Relaxed structures from a DFT study of the Σ3 (441)/(225)[1-10] asymmetric tilt grain boundary in rock-salt TiN

They can include metastable forms and reference structures, such as a clean host or a free molecule. Learned potentials proposed many of the starting structures, and made any amorphous part.

One form of the boundary (76 N and 76 Ti atoms), relaxed in r2SCAN:
152
Lattice="2.9926 0 0 0 17.1912 0.0003 0 3.3659 28.7203" pbc="T T T"
Ti 0.748 3.265 0.206
N 2.244 11.844 0.174
Ti 2.244 9.764 0.535
N 0.748 1.176 0.551
N 2.244 7.692 0.937
Ti 0.748 16.277 0.902
Ti 2.244 5.615 1.317
N 0.748 14.186 1.283
N 2.244 3.522 1.656
Ti 0.748 12.1 1.669
Ti 2.244 1.432 2.007
N 0.748 10.027 2.016
Ti 0.748 7.967 2.416
N 2.244 16.53 2.385
N 0.748 5.879 2.782
Ti 2.244 14.443 2.762
Ti 0.748 3.779 3.104
N 2.244 12.373 3.137
N 0.748 1.676 3.487
Ti 2.244 10.315 3.52
N 2.244 8.236 3.929
Ti 0.748 16.772 3.857
N 0.748 14.726 4.186
Ti 2.244 6.125 4.259
N 2.244 4.019 4.599
Ti 0.748 12.599 4.574
Ti 2.244 1.924 4.947
N 0.748 10.577 4.906
N 2.244 17.023 5.284
Ti 0.748 8.679 5.413
N 0.748 6.344 5.742
Ti 2.244 14.872 5.714
Ti 0.748 4.244 6.098
N 0.748 2.152 6.381
N 0.748 13.466 6.481
N 2.244 8.564 6.785
Ti 0.748 17.21 6.806
Ti 2.244 6.619 7.094
Ti 2.244 12.172 7.29
N 2.244 4.461 7.482
N 2.244 15.848 7.597
Ti 2.244 2.327 7.898
N 0.748 10.939 7.966
Ti 0.748 14.532 8.257
Ti 2.244 9.532 8.532
N 0.748 18.187 8.701
Ti 0.748 4.654 8.969
N 2.244 13.241 9.015
N 0.748 8.364 9.393
Ti 2.244 16.889 9.395
N 2.244 3.337 9.793
Ti 0.748 11.942 9.817
Ti 2.244 7.081 10.118
N 0.748 15.602 10.131
Ti 0.748 2.058 10.488
N 2.244 10.66 10.499
N 0.748 5.727 10.801
Ti 2.244 14.303 10.886
Ti 0.748 9.385 11.227
N 2.244 17.951 11.234
Ti 2.244 4.432 11.546
N 0.748 13.007 11.628
N 2.244 8.063 11.936
Ti 0.748 16.652 12.003
N 0.748 3.12 12.319
Ti 2.244 11.718 12.362
Ti 0.748 6.757 12.664
N 2.244 15.348 12.717
Ti 2.244 1.81 13.088
N 0.748 10.417 13.088
N 2.244 5.454 13.408
Ti 0.748 14.055 13.452
Ti 2.244 9.102 13.79
N 0.748 17.698 13.819
Ti 0.748 4.159 14.172
N 2.244 12.762 14.204
N 0.748 7.796 14.516
Ti 2.244 16.399 14.548
N 2.244 2.859 14.901
Ti 0.748 11.456 14.93
Ti 2.244 6.503 15.268
N 0.748 15.104 15.312
N 2.244 10.141 15.632
Ti 0.748 18.748 15.632
N 0.748 5.21 16.003
Ti 2.244 13.801 16.056
Ti 0.748 8.84 16.358
N 2.244 17.438 16.401
Ti 2.244 3.906 16.717
N 0.748 12.494 16.784
N 2.244 7.551 17.092
Ti 0.748 16.125 17.175
N 0.748 2.607 17.486
Ti 2.244 11.172 17.493
Ti 0.748 6.254 17.834
N 2.244 14.831 17.919
N 0.748 9.898 18.222
Ti 2.244 18.5 18.233
N 2.244 4.956 18.589
Ti 0.748 13.477 18.603
Ti 2.244 8.616 18.903
N 0.748 17.221 18.927
Ti 0.748 3.669 19.325
N 2.244 12.194 19.327
N 0.748 7.317 19.706
Ti 2.244 15.903 19.752
N 2.244 2.371 20.019
Ti 0.748 11.026 20.188
Ti 2.244 6.026 20.463
N 2.244 9.619 20.754
Ti 0.748 18.231 20.822
N 0.748 4.71 21.123
N 0.748 16.096 21.238
Ti 0.748 8.385 21.43
Ti 0.748 13.938 21.627
Ti 2.244 3.347 21.914
N 0.748 11.994 21.935
N 2.244 7.092 22.24
N 2.244 18.405 22.339
Ti 2.244 16.314 22.622
Ti 0.748 5.685 23.006
N 2.244 14.213 22.979
Ti 2.244 11.879 23.307
N 0.748 3.534 23.436
N 2.244 9.981 23.814
Ti 0.748 18.633 23.773
Ti 2.244 7.958 24.147
N 0.748 16.539 24.122
N 2.244 5.831 24.534
Ti 0.748 14.433 24.461
N 0.748 12.322 24.791
Ti 2.244 3.786 24.864
Ti 0.748 10.243 25.2
N 2.244 18.881 25.233
N 0.748 8.185 25.583
Ti 2.244 16.779 25.616
N 2.244 14.679 25.939
Ti 0.748 6.115 25.958
N 0.748 4.028 26.335
Ti 2.244 12.591 26.304
N 2.244 10.531 26.704
Ti 0.748 19.125 26.713
Ti 2.244 8.458 27.051
N 0.748 17.036 27.064
N 2.244 6.372 27.438
Ti 0.748 14.943 27.403
Ti 2.244 4.28 27.818
N 0.748 12.865 27.783
Ti 0.748 10.794 28.185
N 2.244 19.382 28.169
N 0.748 8.713 28.547
Ti 2.244 17.292 28.514

One form of the boundary (77 N and 77 Ti atoms), relaxed in r2SCAN:
154
Lattice="2.9926 0 0 0 17.1912 -0.0007 -1.4963 -1.572 29.1595" pbc="T T T"
N 1.496 0 0
Ti 0 8.596 0
N 0 6.518 0.372
Ti 1.496 15.104 0.355
N 1.496 13.016 0.734
Ti 0 4.439 0.768
N 0 2.348 1.104
Ti 1.496 10.938 1.123
Ti 0 0.263 1.457
N 1.496 8.858 1.463
N 0 15.358 1.84
Ti 1.496 6.795 1.868
N 1.496 4.702 2.219
Ti 0 13.273 2.222
Ti 1.496 2.608 2.564
N 0 11.203 2.597
N 1.496 0.505 2.943
Ti 0 9.143 2.972
N 0 7.057 3.334
Ti 1.496 15.603 3.313
N 1.496 13.552 3.647
Ti 0 4.953 3.67
Ti 1.496 11.416 4.035
N 0 2.853 4.051
N 1.496 9.39 4.334
Ti 0 0.757 4.41
N 0 15.856 4.746
Ti 1.496 7.436 4.793
N 1.496 5.194 5.159
Ti 0 13.699 5.18
Ti 1.496 3.087 5.522
N 1.496 0.999 5.844
N 1.496 12.283 5.945
N 0 7.492 6.273
Ti 1.496 16.052 6.268
Ti 0 5.445 6.661
Ti 0 10.994 6.797
N 0 3.333 6.94
N 0 14.685 7.061
Ti 0 1.194 7.365
N 1.496 9.842 7.453
Ti 1.496 7.883 7.574
Ti 1.496 13.368 7.724
N 1.496 5.689 8.043
N 1.496 -0.159 8.166
Ti 1.496 3.525 8.456
N 0 12.064 8.496
Ti 0 15.722 8.866
N 0 2.189 9.262
Ti 1.496 10.71 9.313
Ti 0 5.856 9.532
N 1.496 14.432 9.597
Ti 1.496 0.891 9.965
N 0 9.53 10.053
Ti 0 13.132 10.348
N 1.496 4.531 10.353
N 0 -0.409 10.701
Ti 1.496 8.262 10.742
Ti 0 3.245 11.063
N 1.496 11.846 11.109
N 0 6.902 11.398
Ti 1.496 15.482 11.462
N 1.496 1.942 11.795
Ti 0 10.565 11.873
Ti 1.496 5.612 12.125
N 0 14.179 12.189
Ti 0 0.64 12.556
N 1.496 9.24 12.572
N 0 4.302 12.89
Ti 1.496 12.894 12.947
N 1.496 -0.662 13.291
Ti 0 7.927 13.279
Ti 1.496 2.983 13.64
N 0 11.597 13.702
N 1.496 6.636 14.009
Ti 0 15.233 14.034
N 0 1.684 14.382
Ti 1.496 10.282 14.426
Ti 0 5.336 14.734
N 1.496 13.934 14.778
Ti 1.496 0.385 15.125
N 0 8.982 15.15
N 1.496 4.021 15.457
Ti 0 12.635 15.519
Ti 1.496 7.691 15.881
N 0 16.28 15.868
Ti 0 2.724 16.213
N 1.496 11.316 16.269
N 0 6.378 16.588
Ti 1.496 14.978 16.604
N 1.496 1.439 16.971
Ti 0 10.006 17.034
Ti 1.496 5.053 17.287
N 0 13.676 17.364
Ti 0 0.136 17.698
N 1.496 8.716 17.761
N 0 3.772 18.051
Ti 1.496 12.373 18.097
Ti 0 7.356 18.417
N 1.496 16.027 18.458
Ti 1.496 2.486 18.811
N 0 11.087 18.806
N 1.496 6.088 19.106
Ti 0 14.727 19.195
N 0 1.186 19.562
Ti 1.496 9.763 19.627
Ti 0 4.908 19.846
N 1.496 13.429 19.897
Ti 1.496 -0.104 20.294
N 1.496 3.554 20.664
Ti 0 12.093 20.703
N 0 15.777 20.994
N 0 9.929 21.116
Ti 0 2.25 21.435
Ti 0 7.735 21.585
N 0 5.776 21.706
Ti 1.496 14.424 21.794
N 1.496 0.933 22.098
N 1.496 12.285 22.219
Ti 1.496 4.624 22.362
Ti 1.496 10.173 22.499
Ti 0 -0.434 22.891
N 1.496 8.126 22.887
N 0 3.335 23.214
N 0 14.619 23.315
Ti 0 12.531 23.637
Ti 1.496 1.919 23.98
N 0 10.424 24
N 1.496 -0.238 24.414
Ti 0 8.182 24.367
Ti 1.496 14.861 24.749
N 0 6.228 24.826
Ti 0 4.202 25.124
N 1.496 12.766 25.108
N 0 2.066 25.513
Ti 1.496 10.665 25.489
Ti 0 0.015 25.847
N 1.496 8.561 25.825
Ti 1.496 6.475 26.188
N 0 15.113 26.217
N 1.496 4.415 26.562
Ti 0 13.01 26.595
Ti 1.496 2.345 26.937
N 0 10.916 26.94
N 1.496 0.26 27.319
Ti 0 8.823 27.292
N 0 6.76 27.696
Ti 1.496 15.355 27.703
Ti 0 4.681 28.036
N 1.496 13.27 28.055
N 0 2.602 28.426
Ti 1.496 11.179 28.392
Ti 0 0.514 28.804
N 1.496 9.1 28.787

One form of the boundary (76 N and 76 Ti atoms), relaxed in r2SCAN:
152
Lattice="2.9926 0 0 0 17.1912 0.0009 0 -8.1924 28.7171" pbc="T T T"
N 2.244 3.26 0.212
Ti 0.748 11.848 0.16
Ti 2.244 1.17 0.548
N 0.748 9.767 0.549
Ti 0.748 7.685 0.926
N 2.244 16.278 0.91
N 0.748 5.604 1.309
Ti 2.244 14.19 1.254
N 2.244 12.107 1.633
Ti 0.748 3.516 1.684
N 0.748 1.433 2.04
Ti 2.244 10.024 2.023
Ti 0.748 -0.653 2.368
N 2.244 7.943 2.39
N 0.748 14.45 2.742
Ti 2.244 5.87 2.796
Ti 0.748 12.364 3.112
N 2.244 3.792 3.158
Ti 2.244 1.699 3.529
N 0.748 10.29 3.497
N 2.244 -0.407 3.862
Ti 0.748 8.236 3.895
Ti 2.244 14.69 4.22
N 0.748 6.153 4.284
N 2.244 12.637 4.542
Ti 0.748 4.056 4.651
Ti 2.244 10.506 4.931
N 0.748 1.944 5.019
N 2.244 8.488 5.269
Ti 0.748 -0.147 5.362
N 0.748 14.928 5.642
Ti 2.244 6.542 5.723
N 2.244 4.237 6.03
Ti 0.748 12.764 6.066
Ti 2.244 2.221 6.392
N 2.244 0.05 6.756
N 2.244 11.364 6.837
N 0.748 6.372 7.204
Ti 2.244 15.084 7.157
Ti 0.748 10.065 7.641
Ti 2.244 5.013 7.954
N 0.748 13.733 7.952
Ti 0.748 0.196 8.241
N 2.244 8.816 8.311
Ti 2.244 12.423 8.613
N 0.748 3.828 8.676
Ti 0.748 7.481 8.886
N 2.244 -1.126 9.057
Ti 2.244 2.582 9.43
N 0.748 11.12 9.368
N 2.244 6.186 9.73
Ti 0.748 -2.415 9.753
N 0.748 1.238 10.098
Ti 2.244 9.821 10.177
Ti 0.748 4.902 10.509
N 2.244 13.478 10.484
Ti 2.244 -0.05 10.823
N 0.748 8.524 10.853
N 2.244 3.584 11.229
Ti 0.748 12.178 11.232
N 0.748 -1.36 11.586
Ti 2.244 7.243 11.58
Ti 0.748 2.276 11.965
N 2.244 10.882 11.983
Ti 2.244 -2.664 12.342
N 0.748 5.94 12.338
N 2.244 0.977 12.692
Ti 0.748 9.583 12.717
Ti 2.244 4.631 13.069
N 0.748 13.219 13.065
Ti 0.748 -0.32 13.433
N 2.244 8.275 13.438
N 0.748 3.326 13.806
Ti 2.244 11.923 13.81
N 2.244 -1.623 14.167
Ti 0.748 6.976 14.17
Ti 2.244 2.024 14.548
N 0.748 10.623 14.55
Ti 0.748 -2.923 14.907
N 2.244 5.675 14.912
N 0.748 0.725 15.279
Ti 2.244 9.32 15.285
Ti 0.748 4.369 15.648
N 2.244 -4.219 15.652
Ti 2.244 -0.583 16
N 0.748 8.024 16.026
N 2.244 3.061 16.379
Ti 0.748 11.664 16.375
N 0.748 -1.881 16.735
Ti 2.244 6.724 16.752
Ti 0.748 1.757 17.137
N 2.244 10.36 17.132
Ti 2.244 -3.178 17.486
N 0.748 5.416 17.488
N 2.244 0.476 17.865
Ti 0.748 9.05 17.894
N 0.748 -4.478 18.234
Ti 2.244 4.098 18.209
Ti 0.748 -0.821 18.54
N 2.244 7.763 18.619
N 0.748 2.814 18.987
Ti 2.244 11.415 18.964
N 2.244 -2.12 19.349
Ti 0.748 6.419 19.287
N 0.748 10.127 19.66
Ti 2.244 1.519 19.831
N 2.244 5.172 20.041
Ti 0.748 -3.423 20.105
N 0.748 0.184 20.406
Ti 2.244 8.805 20.477
N 2.244 -4.732 20.765
Ti 0.748 3.987 20.763
Ti 2.244 -1.065 21.076
N 2.244 2.629 21.514
Ti 0.748 -6.084 21.56
N 0.748 -2.364 21.88
N 0.748 8.951 21.961
Ti 0.748 6.779 22.325
Ti 2.244 -3.763 22.652
N 0.748 4.764 22.688
Ti 0.748 2.459 22.995
N 2.244 -5.928 23.075
N 0.748 0.513 23.448
Ti 2.244 9.148 23.355
N 2.244 7.056 23.699
Ti 0.748 -1.506 23.786
Ti 2.244 4.944 24.066
N 0.748 -3.637 24.175
N 2.244 2.848 24.434
Ti 0.748 -5.69 24.497
Ti 2.244 0.764 24.823
N 0.748 9.408 24.856
N 2.244 -1.29 25.22
Ti 0.748 7.301 25.188
Ti 2.244 -3.364 25.606
N 0.748 5.208 25.56
Ti 0.748 3.131 25.922
N 2.244 -5.449 25.976
N 0.748 1.058 26.328
Ti 2.244 9.653 26.349
Ti 0.748 -1.024 26.695
N 2.244 7.567 26.677
Ti 2.244 5.485 27.033
N 0.748 -3.106 27.084
N 2.244 3.396 27.409
Ti 0.748 -5.189 27.464
N 0.748 -7.278 27.808
Ti 2.244 1.316 27.792
N 2.244 -0.766 28.169
Ti 0.748 7.83 28.17
N 0.748 5.74 28.506
Ti 2.244 -2.848 28.557
